Relaxed structures from a DFT study of interstitial Cr in In3AlAs4 (P-43m)

They can include metastable forms and reference structures, such as a clean host or a free molecule. Learned potentials proposed many of the starting structures, and made any amorphous part.

A periodic cell (Al6As24CrIn18, net moment 4 μB), relaxed in DD-RSH-CAM:
49
Lattice="-5.9727 -5.9727 5.9727 -5.9727 5.9727 5.9727 -5.9727 0 -11.9455" pbc="T T T"
As -7.408 1.421 -7.397
In -8.964 -2.964 -6.061
Al -11.943 0.014 -5.966
Al -5.957 0.003 -5.987
In -8.974 2.991 -5.994
As -7.382 -1.432 -4.554
As -10.509 -4.551 -4.539
As -10.52 1.441 -4.549
As -4.546 1.417 -4.529
In -12.035 -2.957 -3.002
Cr -8.958 -3.009 -2.975
In -2.966 0.013 -2.982
In -8.957 0.051 -2.984
In -11.958 2.995 -2.999
As -10.536 -1.426 -1.412
As -4.515 -1.407 -1.409
As -13.37 1.418 -1.449
As -7.39 1.444 -1.426
As -10.538 4.506 -1.4
Al -11.968 0.005 0.015
Al -5.972 0.015 -0.005
In -8.938 2.992 0.017
In -8.943 -2.982 0.077
As -13.356 -1.469 1.407
As -7.384 -1.408 1.442
As -1.43 -1.423 1.424
As -10.503 1.42 1.417
As -4.544 1.428 1.432
As -7.391 4.551 1.437
In -11.924 -2.977 2.996
In -5.974 -2.996 2.984
In -14.944 -0.142 2.977
In -8.958 0.007 2.991
In -2.982 0.003 2.979
In -11.855 2.994 3.005
In -5.972 2.973 2.985
As -10.512 -1.418 4.546
As -4.564 -1.404 4.525
As -13.379 1.398 4.529
As -7.398 1.43 4.543
As -7.39 -4.534 4.553
In -8.974 -3.006 5.962
Al -11.937 -0.004 5.982
In -8.947 2.972 5.973
Al -5.975 5.963 5.968
As -7.433 -1.409 7.372
As -10.523 1.442 7.395
In -8.976 0.006 8.95
As -10.523 -1.423 10.508

A periodic cell (Al6As24CrIn18, charge +4, net moment 2 μB), relaxed in DD-RSH-CAM:
49
Lattice="-5.9727 -5.9727 5.9727 -5.9727 5.9727 5.9727 -5.9727 0 -11.9455" pbc="T T T"
As -7.349 1.411 -7.445
In -8.929 -2.81 -5.966
Al -11.91 0.04 -5.992
In -8.919 2.861 -5.971
Al -5.953 0.048 -5.947
As -10.492 -4.543 -4.552
As -13.305 -1.44 -4.605
As -4.51 1.477 -4.57
As -7.34 -1.379 -4.509
As -10.508 1.408 -4.498
In -11.844 3.126 -3.087
In -8.888 0.037 -2.957
In -2.998 0.016 -2.989
In -11.961 -2.874 -2.906
As -16.482 -1.398 -1.42
As -10.418 -1.412 -1.422
As -4.542 -1.392 -1.434
As -13.332 1.435 -1.404
As -7.373 1.467 -1.404
As -10.524 4.535 -1.349
In -8.89 -2.954 0.031
Cr -14.911 0.015 0.007
Al -11.774 0.027 0.008
Al -5.943 0.027 0.002
Al -0.103 0.042 -0.002
In -8.904 3.003 0.03
As -13.328 -1.392 1.433
As -7.342 -1.392 1.439
As -1.468 -1.408 1.421
As -4.509 1.465 1.403
As -7.377 4.615 1.438
As -10.453 1.465 1.465
In -6.026 2.946 2.89
In -5.955 -2.97 2.984
In -8.884 0.018 2.991
In -2.993 0.042 2.963
In -11.902 2.998 2.993
In -11.814 -3.035 3.086
In -14.916 0.021 3.15
As -7.405 -4.506 4.51
As -10.478 -1.352 4.541
As -4.541 -1.379 4.518
As -13.315 1.471 4.573
As -7.366 1.479 4.569
In -8.946 -2.965 5.946
In -8.964 3.013 5.939
Al -11.914 0.024 5.978
As -10.512 1.471 7.388
In -8.903 0.02 8.798

A periodic cell (Al6As24CrIn18, charge -2, net moment 4 μB), relaxed in DD-RSH-CAM:
49
Lattice="-5.9727 -5.9727 5.9727 -5.9727 5.9727 5.9727 -5.9727 0 -11.9455" pbc="T T T"
In -8.954 0.063 -8.959
As -7.353 1.528 -7.481
In -8.951 -2.695 -6.033
Al -5.899 0.201 -5.995
In -8.91 2.945 -5.947
As -7.308 -1.12 -4.585
As -10.522 1.493 -4.504
As -10.677 -4.757 -4.374
In -11.885 -2.9 -3.051
In -8.903 0.107 -2.964
In -11.927 3.122 -3.01
In -3.125 -0.087 -2.856
In -14.862 -0.013 -2.937
As -4.864 -1.591 -1.616
As -13.011 1.234 -1.598
As -10.299 -1.554 -1.48
As -16.466 -1.42 -1.363
As -7.359 1.488 -1.366
As -10.513 4.542 -1.327
Al -11.67 -0.11 -0.059
In -8.754 -3.028 0.031
Al -5.882 -0.026 -0.035
Al -0.088 -0.068 0.075
In -8.933 2.983 0.087
Cr -14.463 0.741 0.41
As -10.401 -4.464 1.447
As -1.582 -1.487 1.409
As -13.304 -1.443 1.423
As -4.541 1.47 1.431
As -7.322 -1.387 1.477
As -10.408 1.356 1.458
As -7.428 4.554 1.547
In -12.773 2.339 2.169
In -11.884 -2.99 3.024
In -5.968 -2.987 3.044
In -5.964 2.995 3.039
In -8.891 -0.009 3.063
In -14.846 0.006 3.212
As -7.411 -4.605 4.549
As -4.664 -1.245 4.518
As -10.487 -1.416 4.606
As -7.465 1.541 4.617
As -13.147 1.398 4.673
In -9.201 3.073 5.897
In -8.921 -3.012 5.962
Al -6.032 0.128 6.004
Al -11.894 -0.056 6.143
As -7.401 -1.407 7.358
As -10.476 1.421 7.506

A periodic cell (Al6As24CrIn18, charge -4, net moment 4 μB), relaxed in DD-RSH-CAM:
49
Lattice="-5.9727 -5.9727 5.9727 -5.9727 5.9727 5.9727 -5.9727 0 -11.9455" pbc="T T T"
In -8.938 0.012 -8.978
As -7.366 1.424 -7.433
In -9.101 -3.071 -6.016
Al -5.942 -0.051 -6.027
In -8.966 2.954 -6.021
As -7.446 -1.463 -4.614
As -10.532 1.423 -4.561
As -10.419 -4.751 -4.461
As -4.718 1.24 -4.325
In -11.895 -3.028 -3.077
Cr -8.758 -3.116 -2.985
In -8.925 0.047 -2.969
In -11.956 2.987 -2.98
In -2.882 -0.019 -2.94
As -4.53 -1.38 -1.452
As -10.481 4.579 -1.547
As -10.5 -1.441 -1.428
As -13.382 1.419 -1.418
As -7.377 1.49 -1.419
In -9.534 -3.92 -0.52
As -6.868 -3.495 -0.538
Al -11.951 -0.041 -0.016
Al -6.019 -0.031 0.045
In -9.08 2.966 -0.031
As -7.577 -1.471 1.282
As -13.44 -1.427 1.351
As -1.434 -1.42 1.392
As -10.497 1.327 1.447
As -4.546 1.451 1.419
As -7.436 4.531 1.352
In -5.995 -2.857 2.831
In -11.969 -2.87 2.964
In -8.815 -0.004 3.022
In -11.901 2.884 2.981
In -6.008 3.02 2.958
In -14.187 0.021 3.562
As -7.339 -4.442 4.495
As -4.579 -1.39 4.511
As -10.524 -1.342 4.535
As -7.416 1.536 4.624
Al -12.235 0.082 5.689
Al -5.966 -5.9 5.947
In -8.987 -2.952 5.916
Al -6.006 0.02 5.959
In -9.085 2.999 6.049
As -7.417 -1.427 7.387
As -10.596 1.338 7.391
In -8.968 0.033 8.949
As -10.532 -1.421 10.501

A periodic cell (Al6As24CrIn18, charge -3, net moment 3 μB), relaxed in DD-RSH-CAM:
49
Lattice="-5.9727 -5.9727 5.9727 -5.9727 5.9727 5.9727 -5.9727 0 -11.9455" pbc="T T T"
As -7.379 1.499 -7.497
Al -11.958 0.067 -5.958
Al -5.91 0.188 -6.019
In -8.92 2.959 -5.975
In -8.916 -2.71 -5.87
As -10.766 -4.705 -4.572
As -7.228 -1.111 -4.512
As -10.519 1.48 -4.522
In -11.872 -2.955 -3.061
In -8.893 0.113 -2.974
In -11.937 3.095 -3.015
In -3.179 -0.093 -2.942
In -14.836 -0.017 -2.943
As -4.856 -1.607 -1.629
As -10.356 -1.497 -1.5
As -13.172 1.353 -1.512
As -16.472 -1.402 -1.386
As -7.354 1.486 -1.362
As -10.519 4.545 -1.36
In -8.789 -2.951 0.035
Al -11.757 -0.065 -0.032
Al -5.87 -0.029 -0.045
Al -0.174 -0.042 -0.032
In -8.935 3 0.067
Cr -14.39 0.711 0.648
As -10.43 -4.446 1.399
As -13.279 -1.503 1.401
As -4.522 1.456 1.422
As -7.292 -1.374 1.486
As -10.386 1.358 1.451
As -7.417 4.538 1.544
In -12.726 2.326 2.278
In -11.88 -2.991 3.027
In -5.958 -3.015 3.03
In -2.97 0.008 2.963
In -5.947 2.98 3.036
In -8.866 0.001 3.057
In -14.856 0.118 3.251
As -7.504 -4.594 4.456
As -4.593 -1.343 4.532
As -10.486 -1.404 4.598
As -7.423 1.51 4.626
As -13.122 1.449 4.799
In -9.193 3.037 5.881
In -8.917 -2.995 5.957
Al -11.874 -0.051 6.165
As -7.539 4.459 7.339
As -7.376 -1.42 7.37
As -10.45 1.4 7.512

A periodic cell (Al6As24CrIn18, charge -1, net moment 3 μB), relaxed in DD-RSH-CAM:
49
Lattice="-5.9727 -5.9727 5.9727 -5.9727 5.9727 5.9727 -5.9727 0 -11.9455" pbc="T T T"
As -7.38 1.43 -7.454
In -8.995 -2.724 -6.069
Al -11.928 0.06 -5.961
Al -5.96 0.065 -5.959
In -8.867 2.983 -5.961
As -10.677 -4.315 -4.759
As -7.382 -1.327 -4.556
As -13.343 -1.375 -4.531
As -4.505 1.435 -4.529
As -10.483 1.475 -4.533
In -11.938 -2.934 -2.975
In -8.897 0.073 -2.986
In -11.927 3.058 -3.028
In -3.138 -0.127 -2.924
In -14.862 0.057 -2.95
As -4.824 -1.638 -1.623
As -10.393 -1.456 -1.499
As -16.423 -1.387 -1.39
As -7.366 1.445 -1.378
As -13.291 1.475 -1.397
As -10.569 4.456 -1.286
Al -5.888 -0.058 -0.062
Al -11.74 -0.064 -0.014
In -8.912 -2.954 0.073
In -8.878 3.001 0.085
Cr -14.499 0.468 0.715
As -13.129 -1.553 1.387
As -1.431 -1.401 1.362
As -10.378 1.363 1.435
As -4.535 1.468 1.378
As -7.359 -1.374 1.455
As -7.368 4.556 1.541
In -12.572 2.341 2.481
In -2.967 0.053 2.899
In -6.008 -3.009 2.975
In -5.917 2.977 3.033
In -11.83 -3.023 3.094
In -8.874 0.016 3.072
In -14.956 -0.028 3.25
As -4.61 -1.306 4.417
As -7.499 -4.571 4.462
As -10.466 -1.385 4.612
As -7.392 1.51 4.621
As -13.321 1.365 4.802
Al -6.019 -5.892 5.899
In -9.077 3.109 5.887
In -8.895 -2.962 5.984
Al -11.861 -0.011 6.133
As -10.431 1.479 7.463
